Relaxed structures from a DFT study of interstitial F in amorphous In-Ga-Zn oxide (In:Ga:Zn = 4:1:1)

They can include metastable forms and reference structures, such as a clean host or a free molecule. Learned potentials proposed many of the starting structures, and made any amorphous part.

A periodic cell (FGa12In48O102Zn12, charge -1), relaxed in r2SCAN:
175
Lattice="13.239 0 0 0 13.239 0 0 0 13.239" pbc="T T T"
O 6.807 5.722 0.261
O 10.739 11.098 0.286
O 11.003 5.117 0.441
O 8.8 7.689 0.466
O 1.686 1.981 0.69
In 0.706 3.872 0.74
O 5.785 8.414 0.734
O 3.218 9.986 0.808
O 6.572 11.803 0.772
O 3.811 13.136 0.814
O 11.761 8.356 0.912
Zn 8.537 2.094 1.034
Ga 11.904 6.569 0.984
O 8.841 0.153 1.113
In 5.261 4.486 1.125
O 0.44 5.99 1.089
In 3.694 7.904 1.067
In 12.99 0.932 1.287
In 4.635 11.314 1.33
In 0.227 9.511 1.447
O 6.82 2.783 1.821
O 3.636 5.836 1.816
In 7.241 7.194 1.862
O 4.286 2.795 2.129
O 12.528 2.875 2.123
Ga 7.678 12.381 2.126
In 2.825 1.036 2.231
O 8.899 5.398 2.191
O 1.575 8.254 2.343
In 10.744 11.586 2.291
In 10.748 4.246 2.436
O 1.143 13.001 2.351
O 11.509 0.185 2.561
O 9.395 2.638 2.81
O 6.148 5.537 2.916
O 11.686 6.13 2.938
O 12.479 10.608 2.887
O 8.848 11.122 2.854
Ga 5.777 1.752 2.987
O 4.174 8.232 3.133
Zn 3.028 3.762 3.214
O 1.237 4.46 3.163
In 0.817 6.47 3.23
O 4.825 10.974 3.326
In 7.716 4.13 3.353
O 6.852 0.067 3.508
O 7.325 8.519 3.475
O 4.41 0.573 3.641
In 4.383 6.245 3.906
In 10.759 1.517 4.007
O 2.213 2.078 4.094
In 0.259 12.389 4.092
In 0.161 3.033 4.237
In 2.484 8.932 4.21
Ga 11.2 7.128 4.419
In 5.549 9.2 4.408
O 12.966 7.727 4.537
In 8.528 9.85 4.495
Ga 5.525 12.21 4.479
O 6.629 2.508 4.559
O 11.257 3.637 4.552
O 10.408 8.814 4.602
O 12.723 1.136 4.786
O 3.958 4.37 4.782
O 2.355 6.834 4.831
O 1.223 10.439 4.797
In 12.453 9.691 4.995
O 9.579 0.271 5.139
Ga 3.278 0.802 5.149
O 8.24 5.086 5.128
O 6.691 10.844 5.232
O 11.951 11.652 5.348
O 5.391 7.268 5.471
O 1.787 12.992 5.533
In 7.864 1.197 5.709
Zn 5.358 3.407 5.685
O 3.805 9.64 5.703
O 4.37 12.586 5.922
O 10.724 6.538 6.115
Zn 2.746 3.51 6.203
In 9.927 4.526 6.211
Zn 2.64 11.186 6.245
O 4.045 2.006 6.399
O 0.827 3.091 6.37
In 7.019 6.227 6.421
O 9.142 10.598 6.399
In 0.512 0.936 6.732
Ga 2.14 6.441 6.659
O 7.917 8.113 6.687
In 10.447 12.258 6.652
O 8.855 2.667 6.899
O 0.396 5.855 6.912
In 9.896 8.652 7.005
O 12.082 8.922 7.042
Zn 4.534 8.334 7.09
O 6.95 13.148 7.058
O 6.058 4.335 7.157
Zn 7.219 11.053 7.172
O 3.004 4.984 7.361
Zn 12.25 7.019 7.39
O 11.899 0.545 7.47
O 11.417 3.844 7.566
Ga 13.219 4.209 7.63
In 4.973 0.533 7.659
O 2.714 7.82 7.703
O 1.515 11.23 7.831
O 8.674 5.288 7.986
O 5.73 9.723 8.05
O 5.734 6.874 8.126
O 1.881 1.01 8.28
In 10.505 2.13 8.325
O 9.613 0.147 8.359
O 11.072 10.968 8.439
In 7.508 3.524 8.506
In 13.105 10.191 8.478
In 4.632 5.123 8.638
In 7.094 8.286 8.82
O 6.235 1.714 8.952
O 4.179 12.492 9.025
O 9.2 8.422 9.088
O 7.711 11.238 9.137
O 11.577 6.756 9.225
In 7.781 0.209 9.327
O 0.561 3.994 9.343
Zn 1.928 2.56 9.44
In 11.541 12.86 9.392
In 2.042 12.494 9.474
In 9.709 5.964 9.644
O 0.505 8.582 9.729
In 5.022 10.743 9.714
O 8.876 2.411 9.751
In 2.533 7.887 9.793
O 3.579 3.454 9.93
O 11.827 1.585 10.034
O 6.195 4.372 9.996
In 9.518 10.345 9.955
O 13.233 11.754 10.065
O 3.575 6.172 10.207
O 3.232 9.752 10.163
Zn 5.299 2.585 10.561
O 10.682 4.289 10.609
Ga 12.26 7.874 10.558
O 6.357 8.018 10.822
O 1.489 1.426 10.975
In 12.696 4.616 11.013
O 10.486 11.974 10.976
O 8.456 6.007 11.234
O 11.199 9.249 11.193
Ga 3.217 4.7 11.294
O 7.62 0.04 11.386
Ga 9.687 2.898 11.355
In 6.319 5.952 11.447
Ga 12.959 1.523 11.486
O 2.538 12.144 11.466
O 5.415 10.961 11.734
O 4.858 1.212 11.783
O 12.713 6.599 11.799
O 8.554 10.239 11.999
In 12.32 11.351 11.976
F 10.174 1.266 12.149
O 1.599 4.771 12.141
In 2.549 10.177 12.104
Zn 5.911 12.87 12.18
In 2.918 0.753 12.345
O 4.708 4.642 12.338
O 12.669 3.074 12.438
O 2.603 7.932 12.373
In 6.675 9.398 12.395
In 9.142 12.458 12.497
O 12.717 0.102 12.661
Zn 1.263 6.679 12.658
O 0.543 10.2 12.816
O 8.779 3.376 12.854
In 10.084 9.107 13.034
In 8.944 5.475 13.227

A periodic cell (FGa12In48O102Zn12, charge -1), relaxed in HSE06:
175
Lattice="13.239 0 0 0 13.239 0 0 0 13.239" pbc="T T T"
In 8.973 5.448 0.013
O 6.848 5.688 0.275
O 10.731 11.078 0.277
O 11.018 5.106 0.472
O 8.873 7.643 0.504
O 1.66 1.995 0.71
In 0.675 3.868 0.729
O 5.825 8.363 0.689
O 3.303 9.994 0.772
O 6.528 11.843 0.767
O 3.739 13.155 0.825
O 11.769 8.338 0.89
O 8.83 0.141 1.085
Zn 8.538 2.093 1.052
In 5.264 4.513 1.136
O 0.421 5.975 1.114
Ga 11.882 6.559 1.058
In 3.734 7.914 1.063
In 12.998 0.931 1.308
In 4.607 11.382 1.359
In 0.192 9.499 1.46
O 6.822 2.789 1.845
O 3.663 5.853 1.841
In 7.271 7.195 1.848
O 4.288 2.828 2.131
O 12.536 2.881 2.133
Ga 7.665 12.386 2.106
In 2.809 1.086 2.238
O 8.92 5.371 2.213
In 10.741 11.603 2.262
O 1.551 8.28 2.367
O 1.14 13.036 2.396
O 11.489 0.198 2.544
In 10.751 4.229 2.461
O 9.402 2.629 2.823
O 8.853 11.149 2.846
O 6.172 5.561 2.912
O 12.453 10.615 2.883
Ga 5.772 1.765 2.999
O 11.666 6.126 2.964
O 4.169 8.247 3.129
Zn 3.026 3.797 3.22
O 1.228 4.486 3.227
In 0.822 6.486 3.243
O 4.843 10.989 3.324
In 7.714 4.135 3.358
O 7.331 8.543 3.446
O 6.835 0.064 3.488
O 4.397 0.592 3.622
In 4.405 6.262 3.9
In 10.767 1.513 4.008
O 2.221 2.103 4.113
In 0.27 12.386 4.116
In 0.159 3.037 4.241
In 2.486 8.935 4.213
Ga 11.188 7.134 4.433
In 5.556 9.209 4.382
O 12.951 7.732 4.538
In 8.537 9.864 4.465
Ga 5.547 12.211 4.482
O 6.632 2.502 4.573
O 11.255 3.62 4.559
O 10.398 8.815 4.594
O 12.73 1.14 4.779
O 3.985 4.393 4.777
O 2.359 6.848 4.828
O 1.213 10.433 4.792
In 12.436 9.694 4.984
Ga 3.283 0.804 5.142
O 9.589 0.298 5.157
O 8.221 5.06 5.15
O 6.699 10.831 5.223
O 11.967 11.652 5.361
O 5.414 7.285 5.451
O 1.788 13.006 5.553
In 7.884 1.225 5.722
Zn 5.36 3.41 5.7
O 3.812 9.652 5.682
O 4.382 12.598 5.9
O 10.712 6.521 6.108
Zn 2.749 3.509 6.184
In 9.917 4.522 6.221
Zn 2.622 11.181 6.244
O 4.045 1.997 6.406
O 0.821 3.099 6.371
In 7.013 6.223 6.424
O 9.155 10.607 6.366
Ga 2.143 6.431 6.646
In 10.456 12.269 6.647
In 0.503 0.956 6.73
O 7.924 8.084 6.709
O 8.855 2.674 6.918
O 0.403 5.867 6.951
In 9.876 8.677 7.017
O 12.048 8.931 7.03
O 6.949 13.163 7.02
Zn 4.55 8.343 7.066
O 6.056 4.338 7.177
Zn 7.242 11.06 7.163
O 3.021 4.984 7.344
Zn 12.227 7.022 7.373
O 11.903 0.546 7.47
In 4.991 0.519 7.638
O 11.415 3.838 7.564
Ga 13.216 4.211 7.631
O 2.722 7.826 7.659
O 1.514 11.192 7.85
O 8.675 5.269 8.007
O 5.726 6.872 8.114
O 5.74 9.722 8.077
O 1.825 1.006 8.305
In 10.511 2.134 8.335
O 9.624 0.168 8.354
O 11.072 10.988 8.43
In 7.499 3.523 8.514
In 13.076 10.199 8.465
In 4.623 5.137 8.649
In 7.088 8.27 8.821
O 6.244 1.692 8.945
O 4.145 12.482 8.97
O 9.171 8.492 9.075
O 7.755 11.284 9.104
O 11.516 6.787 9.201
In 7.8 0.211 9.32
O 0.552 3.979 9.34
In 11.537 12.859 9.389
Zn 1.921 2.552 9.472
In 2.013 12.492 9.461
O 8.882 2.43 9.75
In 9.726 5.891 9.656
In 2.483 7.885 9.716
O 0.475 8.579 9.685
In 4.948 10.742 9.688
O 11.838 1.564 10.035
O 3.573 3.458 9.959
O 6.182 4.372 9.998
In 9.506 10.365 9.954
O 13.217 11.749 10.068
O 3.477 6.17 10.164
O 3.234 9.686 10.205
Zn 5.278 2.554 10.536
Ga 12.242 7.862 10.533
O 10.715 4.258 10.611
O 6.396 7.961 10.821
O 1.484 1.404 11.004
In 12.722 4.596 11.013
O 10.494 11.961 10.976
O 11.203 9.236 11.197
Ga 3.22 4.725 11.305
O 8.498 5.968 11.254
O 7.652 0.039 11.37
Ga 9.696 2.888 11.359
O 2.557 12.104 11.429
Ga 12.95 1.503 11.501
In 6.373 5.921 11.47
O 12.755 6.576 11.725
O 5.468 10.959 11.656
O 4.846 1.178 11.769
O 8.545 10.217 12.006
In 12.321 11.352 11.98
F 10.191 1.259 12.133
In 2.526 10.146 12.119
O 1.609 4.755 12.167
Zn 5.944 12.857 12.154
In 2.917 0.708 12.328
In 6.65 9.386 12.348
O 12.671 3.067 12.428
O 4.707 4.728 12.352
O 2.585 7.93 12.464
In 9.15 12.446 12.485
O 12.714 0.095 12.688
Zn 1.249 6.662 12.676
O 8.803 3.361 12.86
O 0.544 10.238 12.86
In 10.083 9.089 13.016
